Relaxed structures from a DFT study of one Pt atom on free-standing pristine monolayer 1H-MoS2, at 2% biaxial tension

They can include metastable forms and reference structures, such as a clean host or a free molecule. Learned potentials proposed many of the starting structures, and made any amorphous part.

A slab (Mo27PtS54), relaxed in r2SCAN+rVV10:
82
Lattice="14.5613 8.407 0 -14.5613 8.407 0 0 0 17" pbc="T T F"
S -1.619 0.934 5.975
S -6.474 3.737 5.969
S 3.237 3.737 5.968
S 6.471 3.736 5.97
S -3.24 3.751 5.958
S 0.002 3.751 5.957
S -11.324 6.537 5.971
S -8.09 6.538 5.97
S -4.856 6.544 5.969
S -1.619 6.541 5.971
S 1.618 6.544 5.969
S 4.853 6.538 5.97
S 8.087 6.538 5.971
S -12.93 9.336 5.957
S -9.703 9.339 5.969
S -6.473 9.341 5.971
S -3.237 9.341 5.971
S -0.001 9.341 5.971
S 3.235 9.341 5.971
S 6.466 9.339 5.97
S 9.692 9.336 5.958
S -4.859 12.14 5.97
S -1.619 12.142 5.969
S 1.621 12.139 5.969
S 4.853 12.143 5.971
S -3.248 14.936 5.958
S 0.01 14.935 5.957
Mo -3.26 1.881 7.486
Mo 0.023 1.881 7.487
Mo -8.091 4.67 7.507
Mo -4.854 4.675 7.503
Mo -1.619 4.669 7.504
Mo 1.616 4.675 7.502
Mo 4.853 4.67 7.506
Mo 8.088 4.67 7.508
Mo -12.945 7.473 7.504
Mo -9.707 7.472 7.507
Mo -6.474 7.473 7.508
Mo -3.238 7.474 7.507
Mo -0.001 7.474 7.507
Mo 3.235 7.473 7.508
Mo 6.47 7.472 7.508
Mo 9.708 7.474 7.505
Mo -11.323 10.272 7.502
Mo -8.09 10.275 7.508
Mo -4.855 10.274 7.508
Mo -1.619 10.275 7.507
Mo 1.617 10.274 7.508
Mo 4.852 10.275 7.508
Mo 8.085 10.271 7.503
Mo -3.242 13.076 7.503
Mo 0.004 13.076 7.503
Mo 3.235 13.076 7.508
Mo -1.619 15.853 7.487
S -1.618 0.935 8.989
S 1.616 0.939 9.037
S -6.471 3.735 9.04
S -3.241 3.732 9.037
S 0.003 3.733 9.037
S 3.233 3.735 9.039
S 6.47 3.737 9.044
S -11.329 6.54 9.043
S -8.091 6.538 9.045
S -4.855 6.539 9.044
S -1.619 6.536 9.043
S 1.616 6.539 9.043
S 4.853 6.537 9.044
S 8.091 6.54 9.043
S -9.708 9.34 9.043
S -6.473 9.341 9.045
S -3.236 9.341 9.045
S -0.002 9.341 9.045
S 3.234 9.341 9.045
S 6.47 9.34 9.044
S 9.708 9.346 9.038
S -4.856 12.143 9.044
S -1.619 12.145 9.04
S 1.617 12.143 9.044
S 4.853 12.144 9.045
S -3.231 14.945 9.038
S -0.006 14.944 9.037
Pt -1.605 0.94 11.043

A slab (Mo27PtS54), relaxed in r2SCAN+rVV10:
82
Lattice="14.5613 8.407 0 -14.5613 8.407 0 0 0 17" pbc="T T F"
S -1.6 0.934 6.433
S 1.598 0.934 6.433
S -3.234 3.724 6.385
S -0.001 3.703 6.432
S 3.232 3.724 6.385
S -8.093 6.529 6.36
S -4.855 6.524 6.362
S -1.619 6.524 6.369
S 1.617 6.524 6.369
S 4.852 6.524 6.362
S 8.091 6.529 6.36
S -9.712 9.332 6.369
S -6.473 9.329 6.356
S -3.236 9.331 6.356
S -0.001 9.328 6.36
S 3.234 9.331 6.356
S 6.471 9.329 6.356
S 9.71 9.332 6.369
S -8.094 12.134 6.363
S -4.856 12.133 6.356
S -1.616 12.134 6.363
S 1.614 12.134 6.363
S 4.854 12.133 6.356
S 8.092 12.134 6.363
S -3.233 14.936 6.369
S -0.001 14.937 6.385
S 3.231 14.936 6.369
Mo -4.859 4.662 7.909
Mo -1.634 4.677 7.928
Mo 1.632 4.677 7.928
Mo 4.857 4.662 7.909
Mo -9.705 7.459 7.904
Mo -6.472 7.462 7.895
Mo -3.24 7.468 7.898
Mo -0.001 7.466 7.904
Mo 3.238 7.468 7.898
Mo 6.47 7.462 7.895
Mo 9.703 7.459 7.904
Mo -11.304 10.268 7.928
Mo -8.084 10.263 7.898
Mo -4.855 10.264 7.891
Mo -1.62 10.264 7.895
Mo 1.618 10.264 7.895
Mo 4.853 10.264 7.891
Mo 8.082 10.263 7.898
Mo 11.301 10.269 7.929
Mo -6.473 13.066 7.895
Mo -3.241 13.061 7.898
Mo -0.001 13.06 7.909
Mo 3.239 13.061 7.898
Mo 6.47 13.066 7.895
Mo -1.627 15.846 7.928
Mo 1.625 15.846 7.928
Mo -0.001 1.856 7.967
S -8.085 6.525 9.434
S -4.859 6.535 9.436
S 4.856 6.535 9.437
S 8.083 6.525 9.434
S -1.63 6.556 9.447
S 1.627 6.556 9.447
S -9.679 9.325 9.447
S -6.466 9.33 9.432
S -3.24 9.336 9.431
S -0.001 9.336 9.434
S 3.238 9.335 9.431
S 6.464 9.33 9.432
S 9.677 9.325 9.447
S -8.082 12.132 9.437
S -4.858 12.127 9.432
S -1.624 12.125 9.437
S 1.622 12.125 9.437
S 4.856 12.127 9.432
S 8.08 12.132 9.437
S -3.256 14.911 9.447
S 3.254 14.911 9.447
S -3.251 3.734 9.457
S 3.249 3.734 9.457
S -0.001 3.865 9.538
S -12.825 9.26 9.538
S 12.823 9.261 9.538
S -0.001 14.918 9.457
Pt -0.001 1.858 10.644

A slab (Mo27PtS54), relaxed in r2SCAN+rVV10:
82
Lattice="14.5613 8.407 0 -14.5613 8.407 0 0 0 17" pbc="T T F"
S -6.486 3.744 6.498
S -3.236 3.742 6.525
S 3.234 3.741 6.525
S 6.484 3.744 6.498
S -8.113 6.548 6.512
S -4.862 6.542 6.491
S -1.616 6.514 6.512
S 1.613 6.514 6.512
S 4.86 6.542 6.491
S 8.111 6.548 6.512
S -9.705 9.338 6.525
S -6.466 9.346 6.491
S -3.236 9.333 6.491
S -0.001 9.326 6.498
S 3.234 9.333 6.491
S 6.464 9.345 6.491
S 9.702 9.338 6.525
S -1.624 12.142 6.525
S 1.622 12.142 6.525
S -4.835 12.159 6.512
S 4.833 12.158 6.512
S -0.001 3.677 6.598
S -11.378 6.568 6.598
S 11.376 6.569 6.598
S -1.594 0.92 6.685
S 1.592 0.92 6.684
S -0.001 14.974 6.684
Mo -8.098 4.675 8.042
Mo -4.872 4.686 8.038
Mo 4.869 4.686 8.038
Mo 8.096 4.675 8.042
Mo -6.474 7.479 8.032
Mo -3.241 7.469 8.032
Mo -0.001 7.464 8.042
Mo 3.239 7.469 8.032
Mo 6.472 7.479 8.032
Mo -8.069 10.282 8.038
Mo -4.849 10.273 8.032
Mo -1.624 10.253 8.038
Mo 1.622 10.253 8.038
Mo 4.847 10.273 8.032
Mo 8.067 10.282 8.038
Mo -3.291 1.899 8.075
Mo 3.289 1.899 8.075
Mo -1.627 4.676 8.081
Mo 1.625 4.676 8.081
Mo -9.7 7.477 8.081
Mo 9.698 7.477 8.081
Mo -0.001 13.015 8.075
Mo -3.238 13.068 8.081
Mo 3.236 13.068 8.081
Mo -0.001 1.897 8.226
Mo -12.92 7.458 8.226
Mo 12.917 7.459 8.226
S -6.486 3.744 9.574
S 6.484 3.744 9.574
S -3.283 3.781 9.599
S 3.28 3.781 9.599
S -8.07 6.536 9.588
S 8.068 6.536 9.588
S -4.864 6.551 9.57
S -1.627 6.558 9.588
S 1.625 6.558 9.588
S 4.862 6.551 9.57
S -6.458 9.343 9.57
S -3.243 9.327 9.57
S -0.001 9.326 9.574
S 3.241 9.327 9.57
S 6.456 9.343 9.57
S -9.647 9.358 9.599
S 9.645 9.358 9.599
S -4.867 12.127 9.588
S -1.635 12.082 9.599
S 1.632 12.082 9.599
S 4.865 12.127 9.588
S -0.001 3.804 9.667
S -11.268 6.505 9.667
S 11.266 6.505 9.667
S -1.832 1.057 9.794
S 1.829 1.056 9.793
S -0.001 14.7 9.793
Pt -0.002 0 10.509

A slab (Mo27PtS54), relaxed in r2SCAN+rVV10:
82
Lattice="14.5613 8.407 0 -14.5613 8.407 0 0 0 17" pbc="T T F"
S -0.056 3.874 6.933
S 3.188 3.909 6.894
S -11.003 6.418 6.928
S -7.792 6.365 6.879
S 11.107 6.456 6.917
S -1.611 6.608 6.948
S -1.712 12.119 6.949
S 1.548 1.104 6.952
S -3.221 3.744 6.963
S -4.758 6.513 6.953
S 7.981 6.477 6.95
S 1.583 6.625 6.956
S 4.809 6.566 6.957
S -9.803 9.232 7.03
S -6.498 9.307 6.963
S -3.268 9.349 6.956
S 6.472 9.298 6.952
S 9.672 9.276 6.962
S -0.016 9.401 6.966
S 3.229 9.368 6.962
S 12.831 9.364 6.984
S 8.182 12.042 6.951
S -8.165 12.088 6.965
S -4.946 12.097 6.961
S 4.945 12.072 6.964
S 1.612 12.186 6.981
S -0.27 14.868 6.984
Mo -0.122 2.093 8.5
Mo 3.182 2.2 8.501
Mo -4.807 4.643 8.5
Mo 7.997 4.622 8.5
Mo 4.802 4.709 8.5
Mo -1.627 4.76 8.5
Mo 1.574 4.775 8.5
Mo -9.257 7.165 8.5
Mo -6.352 7.416 8.5
Mo 9.576 7.392 8.5
Mo 12.594 7.387 8.5
Mo -3.207 7.495 8.5
Mo -0.02 7.543 8.5
Mo 3.205 7.514 8.5
Mo 6.422 7.452 8.5
Mo -11.529 8.092 8.501
Mo -8.124 10.222 8.5
Mo -4.901 10.244 8.5
Mo 4.889 10.235 8.5
Mo 8.096 10.202 8.5
Mo -1.674 10.288 8.5
Mo 1.619 10.315 8.5
Mo 11.265 10.274 8.5
Mo -3.352 13.039 8.5
Mo -0.1 12.976 8.5
Mo 3.344 13.002 8.5
Mo 6.622 12.971 8.5
Pt 0.612 16.328 8.502
S 1.548 1.105 10.05
S -3.221 3.744 10.036
S -4.758 6.513 10.046
S 7.981 6.477 10.049
S 1.583 6.626 10.044
S 4.809 6.567 10.043
S -9.803 9.232 9.971
S -6.498 9.307 10.037
S -3.268 9.349 10.043
S 6.472 9.298 10.048
S 9.672 9.276 10.037
S -0.016 9.401 10.034
S 3.23 9.368 10.037
S 12.83 9.364 10.016
S 8.182 12.042 10.048
S -8.165 12.088 10.035
S -4.946 12.097 10.039
S 4.945 12.071 10.036
S 1.612 12.186 10.019
S -0.272 14.867 10.018
S -0.056 3.874 10.067
S 3.188 3.909 10.106
S -11.003 6.417 10.074
S -7.791 6.365 10.121
S 11.107 6.455 10.083
S -1.611 6.608 10.052
S -1.712 12.118 10.051
